Relaxed surfaces of NbV3C2 (Imma)

Miller indices refer to the conventional cell with roughly a = 6.1 Å, b = 6.7 Å, c = 7.1 Å. A slab's termination, or an adsorbate's site, needn't be the most stable one. Unless it was free, the lattice is the bulk crystal's, which may come from another functional.

A (010) slab with CO added as an adsorbate (13 C, 6 Nb, 1 O and 18 V atoms), relaxed in r2SCAN with the first 22 atoms held:
38
Lattice="6.0592 0 0 0 7.033 0 0 0 24.14" pbc="T T F"
V 1.515 5.275 6.248
V 4.544 5.275 6.248
C 1.515 1.758 7.373
C 4.544 1.758 7.373
C 0 5.12 7.414
C 3.03 5.43 7.414
Nb 0 0.287 7.525
Nb 3.03 3.229 7.525
V 3.03 0.42 7.633
V 0 3.096 7.633
V 1.515 5.275 8.818
V 4.544 5.275 8.818
V 1.515 1.758 9.479
V 4.544 1.758 9.479
C 3.03 1.619 10.82
C 0 1.897 10.82
Nb 3.03 3.777 10.82
V 0 3.888 10.82
C 1.515 5.275 10.82
C 4.544 5.275 10.82
V 3.03 6.661 10.82
Nb 0 6.773 10.82
V 1.519 1.686 12.163
V 4.54 1.703 12.164
V 4.494 5.339 12.818
V 1.578 5.372 12.821
V 3.032 0.424 14.029
V 0.003 3.118 14.006
Nb 3.035 3.258 14.033
Nb 0.005 0.323 14.135
C 6.049 5.143 14.053
C 1.527 1.805 14.271
C 4.542 1.797 14.276
C 3.044 5.438 14.371
V 1.338 5.293 15.423
V 4.701 5.354 15.458
C 0.118 5.76 16.821
O 5.078 5.842 17.381

A (010) slab with CO added as an adsorbate (13 C, 6 Nb, 1 O and 18 V atoms), relaxed in r2SCAN with the first 22 atoms held:
38
Lattice="6.0592 0 0 0 7.033 0 0 0 24.14" pbc="T T F"
V 1.515 5.275 6.248
V 4.544 5.275 6.248
C 1.515 1.758 7.373
C 4.544 1.758 7.373
C 0 5.12 7.414
C 3.03 5.43 7.414
Nb 0 0.287 7.525
Nb 3.03 3.229 7.525
V 3.03 0.42 7.633
V 0 3.096 7.633
V 1.515 5.275 8.818
V 4.544 5.275 8.818
V 1.515 1.758 9.479
V 4.544 1.758 9.479
C 3.03 1.619 10.82
C 0 1.897 10.82
Nb 3.03 3.777 10.82
V 0 3.888 10.82
C 1.515 5.275 10.82
C 4.544 5.275 10.82
V 3.03 6.661 10.82
Nb 0 6.773 10.82
V 1.499 1.92 12.154
V 4.56 1.92 12.154
V 1.42 5.071 12.824
V 4.639 5.071 12.824
Nb 0 0.222 13.918
V 3.029 0.379 13.872
C 3.029 5.389 13.934
V 0 3.054 14.061
C 1.501 1.657 14.247
C 4.557 1.657 14.247
Nb 3.029 3.148 14.344
C 0 5.107 14.478
V 1.75 5.378 15.411
V 4.308 5.379 15.412
C 3.029 3.93 16.235
O 3.029 5.012 16.983

A (010) slab (12 C, 6 Nb and 18 V atoms), relaxed in r2SCAN with the first 22 atoms held:
36
Lattice="6.0592 0 0 0 7.033 0 0 0 24.14" pbc="T T F"
V 1.515 5.275 6.248
V 4.544 5.275 6.248
C 1.515 1.758 7.373
C 4.544 1.758 7.373
C 0 5.12 7.414
C 3.03 5.43 7.414
Nb 0 0.287 7.525
Nb 3.03 3.229 7.525
V 3.03 0.42 7.633
V 0 3.096 7.633
V 1.515 5.275 8.818
V 4.544 5.275 8.818
V 1.515 1.758 9.479
V 4.544 1.758 9.479
C 3.03 1.619 10.82
C 0 1.897 10.82
Nb 3.03 3.777 10.82
V 0 3.888 10.82
C 1.515 5.275 10.82
C 4.544 5.275 10.82
V 3.03 6.661 10.82
Nb 0 6.773 10.82
V 1.516 1.735 12.162
V 4.543 1.736 12.162
V 1.525 5.296 12.821
V 4.535 5.295 12.821
V 3.029 0.425 14.008
V 0 3.101 14.005
Nb 0.001 0.292 14.134
Nb 3.03 3.234 14.098
C 0.001 5.127 14.196
C 1.515 1.768 14.268
C 4.544 1.766 14.268
C 3.03 5.437 14.253
V 1.491 5.274 15.391
V 4.569 5.272 15.39

A (010) slab (12 C, 6 Nb and 18 V atoms), relaxed in HSE06+D4 with the first 22 atoms held:
36
Lattice="6.0592 0 0 0 7.033 0 0 0 24.14" pbc="T T F"
V 1.515 5.275 6.248
V 4.544 5.275 6.248
C 1.515 1.758 7.373
C 4.544 1.758 7.373
C 0 5.12 7.414
C 3.03 5.43 7.414
Nb 0 0.287 7.525
Nb 3.03 3.229 7.525
V 3.03 0.42 7.633
V 0 3.096 7.633
V 1.515 5.275 8.818
V 4.544 5.275 8.818
V 1.515 1.758 9.479
V 4.544 1.758 9.479
C 3.03 1.619 10.82
C 0 1.897 10.82
Nb 3.03 3.777 10.82
V 0 3.888 10.82
C 1.515 5.275 10.82
C 4.544 5.275 10.82
V 3.03 6.661 10.82
Nb 0 6.773 10.82
V 1.515 1.758 12.118
V 4.544 1.758 12.118
V 1.515 5.275 12.788
V 4.544 5.275 12.788
V 3.03 0.43 13.923
V 0 3.087 13.923
Nb 0 0.276 14.047
Nb 3.03 3.241 14.047
C 1.515 1.758 14.187
C 4.544 1.758 14.187
C 0 5.117 14.21
C 3.03 5.433 14.21
V 1.515 5.275 15.344
V 4.544 5.275 15.344

A (010) slab with CO added as an adsorbate (13 C, 6 Nb, 1 O and 18 V atoms), relaxed in HSE06+D4 with the first 22 atoms held:
38
Lattice="6.0592 0 0 0 7.033 0 0 0 24.14" pbc="T T F"
V 1.515 5.275 6.248
V 4.544 5.275 6.248
C 1.515 1.758 7.373
C 4.544 1.758 7.373
C 0 5.12 7.414
C 3.03 5.43 7.414
Nb 0 0.287 7.525
Nb 3.03 3.229 7.525
V 3.03 0.42 7.633
V 0 3.096 7.633
V 1.515 5.275 8.818
V 4.544 5.275 8.818
V 1.515 1.758 9.479
V 4.544 1.758 9.479
C 3.03 1.619 10.82
C 0 1.897 10.82
Nb 3.03 3.777 10.82
V 0 3.888 10.82
C 1.515 5.275 10.82
C 4.544 5.275 10.82
V 3.03 6.661 10.82
Nb 0 6.773 10.82
V 1.523 1.667 12.12
V 4.532 1.68 12.122
V 1.573 5.382 12.786
V 4.504 5.351 12.781
V 0.006 3.121 13.929
V 3.03 0.439 13.951
Nb 3.035 3.272 13.964
C 6.049 5.153 14.006
Nb 0.007 0.328 14.091
C 1.523 1.82 14.191
C 4.547 1.811 14.197
C 3.055 5.449 14.325
V 1.34 5.308 15.346
V 4.714 5.361 15.388
C 0.124 5.806 16.718
O 5.099 5.888 17.289

A (010) slab with O added as an adsorbate (12 C, 6 Nb, 1 O and 18 V atoms), relaxed in r2SCAN with the first 22 atoms held:
37
Lattice="6.0592 0 0 0 7.033 0 0 0 24.14" pbc="T T F"
V 1.515 5.275 6.248
V 4.544 5.275 6.248
C 1.515 1.758 7.373
C 4.544 1.758 7.373
C 0 5.12 7.414
C 3.03 5.43 7.414
Nb 0 0.287 7.525
Nb 3.03 3.229 7.525
V 3.03 0.42 7.633
V 0 3.096 7.633
V 1.515 5.275 8.818
V 4.544 5.275 8.818
V 1.515 1.758 9.479
V 4.544 1.758 9.479
C 3.03 1.619 10.82
C 0 1.897 10.82
Nb 3.03 3.777 10.82
V 0 3.888 10.82
C 1.515 5.275 10.82
C 4.544 5.275 10.82
V 3.03 6.661 10.82
Nb 0 6.773 10.82
V 1.511 1.745 12.167
V 4.548 1.745 12.167
V 1.584 5.316 12.829
V 4.475 5.316 12.829
V 3.03 0.413 14.001
V 0 3.101 13.983
Nb 0 0.304 14.069
Nb 3.03 3.25 14.082
C 0 5.135 14.053
C 1.527 1.775 14.269
C 4.532 1.775 14.269
C 3.03 5.438 14.364
V 1.295 5.303 15.451
V 4.764 5.303 15.451
O 0 5.263 16.723

A (010) slab with O added as an adsorbate (12 C, 6 Nb, 1 O and 18 V atoms), relaxed in HSE06+D4 with the first 22 atoms held:
37
Lattice="6.0592 0 0 0 7.033 0 0 0 24.14" pbc="T T F"
V 1.515 5.275 6.248
V 4.544 5.275 6.248
C 1.515 1.758 7.373
C 4.544 1.758 7.373
C 0 5.12 7.414
C 3.03 5.43 7.414
Nb 0 0.287 7.525
Nb 3.03 3.229 7.525
V 3.03 0.42 7.633
V 0 3.096 7.633
V 1.515 5.275 8.818
V 4.544 5.275 8.818
V 1.515 1.758 9.479
V 4.544 1.758 9.479
C 3.03 1.619 10.82
C 0 1.897 10.82
Nb 3.03 3.777 10.82
V 0 3.888 10.82
C 1.515 5.275 10.82
C 4.544 5.275 10.82
V 3.03 6.661 10.82
Nb 0 6.773 10.82
V 1.514 1.739 12.131
V 4.546 1.739 12.131
V 1.578 5.315 12.795
V 4.482 5.315 12.795
V 3.03 0.421 13.917
V 0 3.08 13.902
Nb 0 0.285 14.008
Nb 3.03 3.26 14.018
C 0 5.121 14.023
C 1.527 1.773 14.194
C 4.532 1.773 14.194
C 3.03 5.443 14.324
V 1.29 5.311 15.384
V 4.769 5.311 15.384
O 0 5.283 16.643

A (010) slab with O added as an adsorbate (12 C, 6 Nb, 1 O and 18 V atoms), relaxed in RPBE with the first 22 atoms held:
37
Lattice="6.0986 0 0 0 7.0976 0 0 0 24.2376" pbc="T T F"
V 1.525 1.774 6.259
V 4.574 1.774 6.259
C 1.525 5.323 7.38
C 4.574 5.323 7.38
C 3.049 1.633 7.451
C 0 1.916 7.451
Nb 3.049 3.848 7.547
Nb 0 6.799 7.547
V 0 3.967 7.628
V 3.049 6.68 7.628
V 1.525 1.774 8.848
V 4.574 1.774 8.848
V 1.525 5.323 9.515
V 4.574 5.323 9.515
Nb 0 0.27 10.869
V 3.049 0.373 10.869
C 1.525 1.774 10.869
C 4.574 1.774 10.869
V 0 3.176 10.869
Nb 3.049 3.279 10.869
C 0 5.194 10.869
C 3.049 5.453 10.869
V 1.529 5.31 12.227
V 4.57 5.31 12.227
V 1.455 1.812 12.9
V 4.644 1.812 12.9
C 3.049 1.647 14.125
Nb 3.049 3.864 14.149
V 0 3.956 14.101
V 3.049 6.683 14.077
Nb 0 6.815 14.164
C 0 1.921 14.434
C 1.514 5.334 14.356
C 4.585 5.334 14.356
V 1.747 1.785 15.547
V 4.352 1.785 15.547
O 3.049 1.733 16.841

A (211) slab (16 C, 8 Nb and 24 V atoms), relaxed in r2SCAN with the first 24 atoms held:
48
Lattice="5.7181 0 0 0.4246 9.6897 0 0 0 24.041" pbc="T T F"
V 1.731 3.275 9.968
V 4.626 3.77 9.958
V 1.943 8.12 9.968
Nb 4.77 8.537 9.999
C 3.402 2.379 10.686
C 0.564 4.704 10.736
C 0.776 9.549 10.736
C 3.443 7.029 10.787
Nb 2.075 0.871 11.473
V 4.902 1.288 11.505
V 2.219 5.638 11.514
V 5.114 6.133 11.505
V 3.336 3.205 12.536
V 3.548 8.05 12.536
V 0.726 8.545 12.527
Nb 0.445 3.622 12.568
C 2.169 4.634 13.305
C 5.219 7.153 13.254
C 2.381 9.479 13.305
C 4.836 2.114 13.356
Nb 3.893 5.646 14.042
V 3.612 0.723 14.083
V 0.789 1.218 14.073
V 1.001 6.063 14.073
Nb 2.712 3.91 7.625
V 6.006 8.22 7.676
V 5.557 3.11 7.868
C 1.684 2.143 8.05
C 4.621 4.817 8.047
C 2.012 7.211 7.976
V 2.925 8.931 7.951
C 4.486 0.088 8.054
Nb 0.705 5.716 8.848
V 0.533 0.769 8.927
V 3.487 1.558 8.867
V 3.568 6.262 8.904
V 1.987 3.725 15.114
V 5.094 7.921 15.137
V 4.751 2.935 15.174
Nb 2.24 8.467 15.193
C 0.836 2.35 15.991
C 3.752 4.405 15.987
C 4.041 9.366 15.994
V 5.738 5.252 16.09
C 0.933 6.972 16.065
V 2.681 1.383 16.173
Nb 5.526 0.583 16.416
V 2.656 5.963 16.365

A (211) slab (16 C, 8 Nb and 24 V atoms), relaxed in r2SCAN with the first 24 atoms held:
48
Lattice="5.7181 0 0 0.4246 9.6897 0 0 0 24.041" pbc="T T F"
Nb 2.712 3.91 6.375
V 6.006 8.22 6.426
V 5.557 3.11 6.618
C 2.012 7.211 6.726
V 2.925 8.931 6.701
C 4.486 0.088 6.804
C 1.684 2.143 6.8
C 4.621 4.817 6.797
V 3.487 1.558 7.617
Nb 0.705 5.716 7.598
V 0.533 0.769 7.677
V 3.568 6.262 7.654
V 1.731 3.275 8.718
V 4.626 3.77 8.708
V 1.943 8.12 8.718
Nb 4.77 8.537 8.749
C 3.402 2.379 9.436
C 0.564 4.704 9.486
C 3.443 7.029 9.537
C 0.776 9.549 9.486
Nb 2.075 0.871 10.223
V 4.902 1.288 10.255
V 2.219 5.638 10.264
V 5.114 6.133 10.255
V 3.301 3.169 11.289
Nb 0.404 3.664 11.335
V 3.5 8.004 11.287
V 0.698 8.569 11.273
C 2.165 4.643 12.022
C 5.194 7.161 11.991
C 2.369 9.462 12.049
C 4.839 2.098 12.074
V 1.067 6.162 12.742
V 3.646 0.671 12.786
V 0.813 1.204 12.838
Nb 3.929 5.607 12.809
V 1.963 3.756 13.842
V 4.736 2.902 13.905
V 5.101 7.899 13.892
Nb 2.247 8.468 13.951
C 0.842 2.359 14.727
C 3.756 4.375 14.732
C 4.064 9.369 14.726
V 5.768 5.22 14.786
C 0.953 6.945 14.789
V 2.694 1.387 14.883
V 2.682 5.953 15.097
Nb 5.54 0.583 15.161

A (211) slab with O added as an adsorbate (32 C, 16 Nb, 1 O and 48 V atoms), relaxed in r2SCAN with the first 48 atoms held:
97
Lattice="-5.2935 9.6897 0 -11.4361 0 0 0 0 24.041" pbc="T T F"
Nb -8.724 3.91 6.375
Nb -3.006 3.91 6.375
V -11.148 8.22 6.426
V -5.43 8.22 6.426
V -11.597 3.11 6.618
V -5.879 3.11 6.618
C -15.142 7.211 6.726
C -9.424 7.211 6.726
V -14.229 8.931 6.701
V -8.511 8.931 6.701
C -6.95 0.088 6.804
C -1.232 0.088 6.804
C -9.752 2.143 6.8
C -4.034 2.143 6.8
C -12.533 4.817 6.797
C -6.815 4.817 6.797
V -7.949 1.558 7.617
V -2.231 1.558 7.617
Nb -10.731 5.716 7.598
Nb -5.013 5.716 7.598
V -10.903 0.769 7.677
V -5.185 0.769 7.677
V -13.586 6.262 7.654
V -7.868 6.262 7.654
V -9.705 3.275 8.718
V -3.987 3.275 8.718
V -12.528 3.77 8.708
V -6.81 3.77 8.708
V -15.211 8.12 8.718
V -9.493 8.12 8.718
Nb -12.384 8.537 8.749
Nb -6.666 8.537 8.749
C -8.034 2.379 9.436
C -2.316 2.379 9.436
C -10.873 4.704 9.486
C -5.154 4.704 9.486
C -13.711 7.029 9.537
C -7.993 7.029 9.537
C -16.378 9.549 9.486
C -10.66 9.549 9.486
Nb -9.361 0.871 10.223
Nb -3.643 0.871 10.223
V -6.534 1.288 10.255
V -0.816 1.288 10.255
V -9.217 5.638 10.264
V -3.499 5.638 10.264
V -12.04 6.133 10.255
V -6.322 6.133 10.255
V -8.133 3.167 11.289
V -2.418 3.17 11.289
Nb -11.03 3.67 11.335
Nb -5.319 3.667 11.342
V -13.652 8.015 11.283
V -7.926 8.014 11.28
V -10.733 8.577 11.287
V -5.025 8.577 11.28
C -3.55 4.644 12.02
C -9.271 4.654 12.012
C -11.963 7.174 11.99
C -6.24 7.161 11.982
C -12.312 2.107 12.072
C -6.599 2.089 12.073
C -9.054 9.446 12.07
C -14.792 9.467 12.055
V -10.363 6.19 12.735
V -4.651 6.157 12.742
V -7.801 0.668 12.776
V -2.072 0.679 12.779
V -4.896 1.212 12.833
Nb -13.225 5.62 12.796
Nb -7.505 5.612 12.789
V -10.625 1.218 12.853
V -3.719 3.744 13.842
V -9.468 3.78 13.828
V -12.412 2.933 13.892
V -6.742 2.919 13.886
V -6.294 7.919 13.872
V -12.034 7.957 13.877
Nb -14.92 8.478 13.964
Nb -9.204 8.511 14.042
C -7.258 9.408 14.622
C -10.617 2.418 14.725
C -4.934 2.42 14.694
C -13.383 4.398 14.719
C -7.689 4.405 14.722
C -13.104 9.415 14.73
V -11.383 5.214 14.762
V -5.646 5.189 14.76
C -10.508 6.933 14.763
C -4.767 6.931 14.793
V -8.797 1.408 14.89
V -3.162 1.315 14.997
V -14.462 5.965 15.087
V -8.765 5.976 15.079
Nb -11.628 0.641 15.2
Nb -5.909 0.62 15.222
O -9.483 9.644 15.905

A (211) slab with O added as an adsorbate (32 C, 16 Nb, 1 O and 48 V atoms), relaxed in r2SCAN with the first 48 atoms held:
97
Lattice="-5.2935 9.6897 0 -11.4361 0 0 0 0 24.041" pbc="T T F"
Nb -8.724 3.91 6.375
Nb -3.006 3.91 6.375
V -11.148 8.22 6.426
V -5.43 8.22 6.426
V -11.597 3.11 6.618
V -5.879 3.11 6.618
C -15.142 7.211 6.726
C -9.424 7.211 6.726
V -14.229 8.931 6.701
V -8.511 8.931 6.701
C -6.95 0.088 6.804
C -1.232 0.088 6.804
C -9.752 2.143 6.8
C -4.034 2.143 6.8
C -12.533 4.817 6.797
C -6.815 4.817 6.797
V -7.949 1.558 7.617
V -2.231 1.558 7.617
Nb -10.731 5.716 7.598
Nb -5.013 5.716 7.598
V -10.903 0.769 7.677
V -5.185 0.769 7.677
V -13.586 6.262 7.654
V -7.868 6.262 7.654
V -9.705 3.275 8.718
V -3.987 3.275 8.718
V -12.528 3.77 8.708
V -6.81 3.77 8.708
V -15.211 8.12 8.718
V -9.493 8.12 8.718
Nb -12.384 8.537 8.749
Nb -6.666 8.537 8.749
C -8.034 2.379 9.436
C -2.316 2.379 9.436
C -10.873 4.704 9.486
C -5.154 4.704 9.486
C -13.711 7.029 9.537
C -7.993 7.029 9.537
C -16.378 9.549 9.486
C -10.66 9.549 9.486
Nb -9.361 0.871 10.223
Nb -3.643 0.871 10.223
V -6.534 1.288 10.255
V -0.816 1.288 10.255
V -9.217 5.638 10.264
V -3.499 5.638 10.264
V -12.04 6.133 10.255
V -6.322 6.133 10.255
V -8.135 3.176 11.28
V -2.391 3.192 11.282
Nb -5.286 3.643 11.312
Nb -11.027 3.66 11.331
V -13.659 7.997 11.292
V -7.94 7.989 11.294
V -10.731 8.563 11.266
V -5.009 8.555 11.27
C -3.542 4.633 12.027
C -9.274 4.66 12.025
C -6.225 7.146 11.981
C -11.957 7.162 11.989
C -9.067 9.455 12.045
C -12.307 2.101 12.08
C -6.592 2.119 12.077
C -14.778 9.455 12.059
V -7.8 0.703 12.786
V -2.089 0.685 12.774
Nb -7.504 5.604 12.794
V -4.645 6.139 12.757
V -10.381 6.156 12.758
V -10.648 1.166 12.854
V -4.928 1.175 12.851
Nb -13.239 5.638 12.852
V -9.514 3.757 13.825
V -11.983 7.986 13.845
V -6.332 7.957 13.818
V -12.413 2.915 13.914
V -6.636 2.974 13.89
V -3.765 3.76 13.867
Nb -9.159 8.446 13.95
Nb -14.863 8.431 13.957
C -7.782 4.351 14.634
C -10.604 2.35 14.723
C -4.855 2.353 14.715
C -13.395 4.404 14.72
C -4.825 6.962 14.718
C -13.084 9.392 14.716
C -7.364 9.398 14.708
V -11.376 5.245 14.81
C -10.452 6.942 14.787
V -8.727 1.412 14.863
V -3.005 1.405 14.87
V -3.284 5.828 15.13
Nb -11.609 0.576 15.175
Nb -5.899 0.622 15.177
V -6.088 5.499 15.232
V -8.647 6.004 15.246
O -7.237 6.276 16.369

A (211) slab with O added as an adsorbate (32 C, 16 Nb, 1 O and 48 V atoms), relaxed in r2SCAN with the first 48 atoms held:
97
Lattice="-5.2935 9.6897 0 -11.4361 0 0 0 0 24.041" pbc="T T F"
Nb -8.724 3.91 6.375
Nb -3.006 3.91 6.375
V -11.148 8.22 6.426
V -5.43 8.22 6.426
V -11.597 3.11 6.618
V -5.879 3.11 6.618
C -15.142 7.211 6.726
C -9.424 7.211 6.726
V -14.229 8.931 6.701
V -8.511 8.931 6.701
C -6.95 0.088 6.804
C -1.232 0.088 6.804
C -9.752 2.143 6.8
C -4.034 2.143 6.8
C -12.533 4.817 6.797
C -6.815 4.817 6.797
V -7.949 1.558 7.617
V -2.231 1.558 7.617
Nb -10.731 5.716 7.598
Nb -5.013 5.716 7.598
V -10.903 0.769 7.677
V -5.185 0.769 7.677
V -13.586 6.262 7.654
V -7.868 6.262 7.654
V -9.705 3.275 8.718
V -3.987 3.275 8.718
V -12.528 3.77 8.708
V -6.81 3.77 8.708
V -15.211 8.12 8.718
V -9.493 8.12 8.718
Nb -12.384 8.537 8.749
Nb -6.666 8.537 8.749
C -8.034 2.379 9.436
C -2.316 2.379 9.436
C -10.873 4.704 9.486
C -5.154 4.704 9.486
C -13.711 7.029 9.537
C -7.993 7.029 9.537
C -16.378 9.549 9.486
C -10.66 9.549 9.486
Nb -9.361 0.871 10.223
Nb -3.643 0.871 10.223
V -6.534 1.288 10.255
V -0.816 1.288 10.255
V -9.217 5.638 10.264
V -3.499 5.638 10.264
V -12.04 6.133 10.255
V -6.322 6.133 10.255
V -8.17 3.123 11.309
V -2.403 3.178 11.289
Nb -5.298 3.641 11.315
Nb -11.046 3.671 11.335
V -13.689 7.976 11.301
V -7.946 7.973 11.307
V -10.741 8.565 11.269
V -5.044 8.575 11.284
C -9.283 4.645 12.015
C -3.556 4.631 12.019
C -11.971 7.162 11.994
C -9.063 9.455 12.039
C -12.318 2.085 12.067
C -6.595 2.092 12.075
C -6.258 7.18 12.063
C -14.803 9.454 12.057
Nb -7.46 5.507 12.735
V -10.368 6.161 12.732
V -4.624 6.206 12.697
V -2.042 0.627 12.783
V -7.788 0.662 12.784
V -10.6 1.237 12.81
V -4.899 1.21 12.831
Nb -13.23 5.605 12.829
V -9.506 3.751 13.818
V -3.765 3.755 13.844
V -12.408 2.899 13.89
V -6.672 2.91 13.903
V -12.016 7.934 13.872
Nb -14.892 8.474 13.969
Nb -9.234 8.494 13.953
V -6.502 7.696 14.097
C -10.603 2.346 14.723
C -4.866 2.364 14.719
C -7.763 4.316 14.692
C -13.385 4.365 14.705
C -4.719 6.915 14.684
C -13.08 9.376 14.729
C -7.395 9.387 14.704
V -3.011 1.404 14.842
V -11.363 5.205 14.787
C -10.437 6.901 14.778
V -8.736 1.402 14.875
Nb -11.621 0.554 15.109
V -5.967 5.343 15.084
V -3.231 5.808 15.122
V -8.589 6.043 15.099
Nb -5.902 0.606 15.182
O -7.033 6.695 15.84

A (211) slab (32 C, 16 Nb and 48 V atoms), relaxed in r2SCAN with the first 48 atoms held:
96
Lattice="-5.2935 9.6897 0 -11.4361 0 0 0 0 24.041" pbc="T T F"
Nb -8.724 3.91 6.375
Nb -3.006 3.91 6.375
V -11.148 8.22 6.426
V -5.43 8.22 6.426
V -11.597 3.11 6.618
V -5.879 3.11 6.618
C -15.142 7.211 6.726
C -9.424 7.211 6.726
V -14.229 8.931 6.701
V -8.511 8.931 6.701
C -6.95 0.088 6.804
C -1.232 0.088 6.804
C -9.752 2.143 6.8
C -4.034 2.143 6.8
C -12.533 4.817 6.797
C -6.815 4.817 6.797
V -7.949 1.558 7.617
V -2.231 1.558 7.617
Nb -10.731 5.716 7.598
Nb -5.013 5.716 7.598
V -10.903 0.769 7.677
V -5.185 0.769 7.677
V -13.586 6.262 7.654
V -7.868 6.262 7.654
V -9.705 3.275 8.718
V -3.987 3.275 8.718
V -12.528 3.77 8.708
V -6.81 3.77 8.708
V -15.211 8.12 8.718
V -9.493 8.12 8.718
Nb -12.384 8.537 8.749
Nb -6.666 8.537 8.749
C -8.034 2.379 9.436
C -2.316 2.379 9.436
C -10.873 4.704 9.486
C -5.154 4.704 9.486
C -13.711 7.029 9.537
C -7.993 7.029 9.537
C -16.378 9.549 9.486
C -10.66 9.549 9.486
Nb -9.361 0.871 10.223
Nb -3.643 0.871 10.223
V -6.534 1.288 10.255
V -0.816 1.288 10.255
V -9.217 5.638 10.264
V -3.499 5.638 10.264
V -12.04 6.133 10.255
V -6.322 6.133 10.255
V -8.135 3.168 11.29
V -2.418 3.167 11.291
Nb -11.033 3.665 11.336
Nb -5.315 3.664 11.336
V -13.654 8.004 11.288
V -7.936 8.004 11.288
V -10.739 8.57 11.274
V -5.02 8.569 11.274
C -9.271 4.643 12.021
C -3.553 4.643 12.021
C -11.96 7.161 11.991
C -6.242 7.161 11.991
C -14.785 9.462 12.049
C -9.068 9.462 12.049
C -12.315 2.098 12.074
C -6.597 2.098 12.074
V -10.367 6.165 12.739
V -4.651 6.163 12.742
V -7.789 0.668 12.785
V -2.072 0.669 12.786
V -10.624 1.204 12.838
V -4.906 1.204 12.838
Nb -13.223 5.606 12.808
Nb -7.506 5.607 12.808
V -9.474 3.759 13.841
V -3.755 3.758 13.841
V -12.419 2.903 13.905
V -6.7 2.903 13.905
V -12.052 7.899 13.893
V -6.335 7.9 13.893
Nb -14.909 8.469 13.952
Nb -9.191 8.469 13.953
C -10.595 2.361 14.727
C -4.876 2.36 14.726
C -13.399 4.376 14.731
C -7.681 4.376 14.731
C -13.09 9.369 14.726
C -7.373 9.37 14.726
V -11.386 5.218 14.786
V -5.67 5.219 14.787
C -10.485 6.943 14.788
C -4.766 6.943 14.789
V -8.744 1.387 14.881
V -3.026 1.387 14.882
V -14.472 5.954 15.095
V -8.754 5.954 15.096
Nb -11.616 0.587 15.163
Nb -5.899 0.587 15.163

A (110) slab (16 C, 8 Nb and 24 V atoms), relaxed in r2SCAN with the first 22 atoms held:
48
Lattice="7.033 0 0 0 9.0178 0 0 0 23.7552" pbc="T T F"
V 5.275 1.649 10.535
V 1.758 6.158 10.535
C 1.619 4.148 10.756
Nb 3.777 4.148 10.756
V 6.661 4.148 10.756
Nb 0.26 8.657 10.756
V 3.145 8.657 10.756
C 5.136 8.657 10.756
V 1.758 2.137 10.977
V 5.275 6.646 10.977
C 5.275 3.13 11.878
C 1.758 7.639 11.878
V 1.758 4.123 12.778
V 5.275 8.632 12.778
C 1.897 2.112 13
V 3.888 2.112 13
Nb 6.773 2.112 13
V 0.372 6.621 13
Nb 3.256 6.621 13
C 5.414 6.621 13
V 1.758 0.101 13.221
V 5.275 4.61 13.221
C 4.457 7.233 7.905
C 5.364 1.67 8.277
C 1.725 6.027 8.343
V 5.65 3.627 8.434
V 3.711 5.582 8.407
Nb 6.629 6.379 8.556
V 2.566 7.9 8.568
Nb 3.272 1.96 8.679
V 1.399 4.124 8.786
V 5.07 8.808 8.774
V 0.237 1.746 8.886
C 1.804 0.602 9.471
C 5.293 5.152 9.631
C 1.74 5.616 14.125
C 5.229 1.149 14.284
V 6.796 0.005 14.869
V 1.963 1.961 14.982
V 5.634 6.645 14.969
Nb 3.761 8.808 15.077
V 4.467 2.869 15.187
Nb 0.404 4.39 15.199
V 3.322 5.186 15.348
V 1.383 7.142 15.321
C 5.308 4.742 15.412
C 1.669 0.08 15.478
C 2.576 3.535 15.85

A (110) slab (16 C, 8 Nb and 24 V atoms), relaxed in r2SCAN with the first 25 atoms held:
48
Lattice="7.033 0 0 0 9.0178 0 0 0 23.7552" pbc="T T F"
C 4.457 7.233 6.655
C 5.364 1.67 7.027
C 1.725 6.027 7.093
V 5.65 3.627 7.184
V 3.711 5.582 7.157
Nb 6.629 6.379 7.306
V 2.566 7.9 7.318
Nb 3.272 1.96 7.429
V 1.399 4.124 7.536
V 5.07 8.808 7.524
V 0.237 1.746 7.636
C 1.804 0.602 8.221
C 5.293 5.152 8.381
V 5.275 1.649 9.285
V 1.758 6.158 9.285
C 1.619 4.148 9.506
Nb 3.777 4.148 9.506
V 6.661 4.148 9.506
Nb 0.26 8.657 9.506
V 3.145 8.657 9.506
C 5.136 8.657 9.506
V 1.758 2.137 9.727
V 5.275 6.646 9.727
C 5.275 3.13 10.628
C 1.758 7.639 10.628
V 1.893 4.117 11.565
V 5.393 8.66 11.555
V 3.903 2.027 11.699
C 1.89 2.082 11.729
V 0.376 6.573 11.699
C 5.421 6.63 11.699
Nb 3.259 6.681 11.788
Nb 6.743 2.226 11.896
V 1.638 0.078 11.963
V 5.13 4.594 12.04
C 1.73 5.636 12.871
C 5.214 1.168 13.069
V 6.768 0.031 13.678
V 1.941 1.94 13.717
V 5.626 6.651 13.685
Nb 3.747 8.801 13.798
V 4.417 2.905 13.91
Nb 0.371 4.386 13.913
V 3.292 5.235 14.125
V 1.346 7.142 14.075
C 1.664 0.072 14.231
C 5.277 4.78 14.197
C 2.534 3.552 14.536

A (110) slab with O added as an adsorbate (16 C, 8 Nb, 1 O and 24 V atoms), relaxed in r2SCAN with the first 25 atoms held:
49
Lattice="7.033 0 0 0 9.0178 0 0 0 23.7552" pbc="T T F"
C 4.457 7.233 6.655
C 5.364 1.67 7.027
C 1.725 6.027 7.093
V 5.65 3.627 7.184
V 3.711 5.582 7.157
Nb 6.629 6.379 7.306
V 2.566 7.9 7.318
Nb 3.272 1.96 7.429
V 1.399 4.124 7.536
V 5.07 8.808 7.524
V 0.237 1.746 7.636
C 1.804 0.602 8.221
C 5.293 5.152 8.381
V 5.275 1.649 9.285
V 1.758 6.158 9.285
C 1.619 4.148 9.506
Nb 3.777 4.148 9.506
V 6.661 4.148 9.506
Nb 0.26 8.657 9.506
V 3.145 8.657 9.506
C 5.136 8.657 9.506
V 1.758 2.137 9.727
V 5.275 6.646 9.727
C 5.275 3.13 10.628
C 1.758 7.639 10.628
V 1.588 4.146 11.53
V 5.338 8.64 11.55
C 1.853 2.135 11.746
Nb 6.754 2.064 11.655
V 0.422 6.585 11.734
C 5.448 6.64 11.749
Nb 3.273 6.642 11.801
V 3.838 2.242 11.884
V 1.731 0.103 11.963
V 5.414 4.618 11.979
C 5.277 1.126 12.851
C 1.84 5.56 12.98
V 3.409 4.358 13.579
V 5.607 6.698 13.722
V 1.627 2.088 13.773
Nb 3.691 0.162 13.863
V 1.23 7.194 13.894
V 6.696 0.383 14.018
Nb 0.319 4.469 13.98
C 1.603 0.112 14.09
V 5.36 2.683 14.103
C 5.261 4.736 14.111
C 3.444 2.423 14.153
O 0.062 2.389 14.877
